Relaxed structures from a DFT study of the gas-phase protolysis Si(CH3)3(N(CH3)2) + N2H4 → Si(CH3)2(N(CH3)2)(NHNH2) + CH4

They can include metastable forms and fragments. Learned potentials proposed many of the starting structures.

A free molecule (4 C, 15 H, 3 N and 1 Si atoms, singlet), relaxed in ωB97X-D3(BJ):
23
pbc="F F F"
C 1.948 0.976 0.509
H 1.959 0.462 1.48
H 2.81 0.605 -0.082
H 2.121 2.051 0.699
N 0.683 0.773 -0.166
C 0.592 1.484 -1.428
H -0.401 1.336 -1.879
H 0.733 2.571 -1.281
H 1.354 1.148 -2.161
Si -0.338 -0.606 0.076
C -0.094 -1.953 -1.199
H -0.234 -1.569 -2.222
H 0.928 -2.361 -1.134
H -0.799 -2.785 -1.047
C -0.025 -1.259 1.797
H -0.735 -2.076 2.002
H 0.993 -1.663 1.914
H -0.173 -0.482 2.564
N -1.977 -0.093 -0.101
H -2.511 -0.288 -0.932
N -2.452 1.086 0.538
H -1.707 1.778 0.552
H -2.677 0.866 1.503
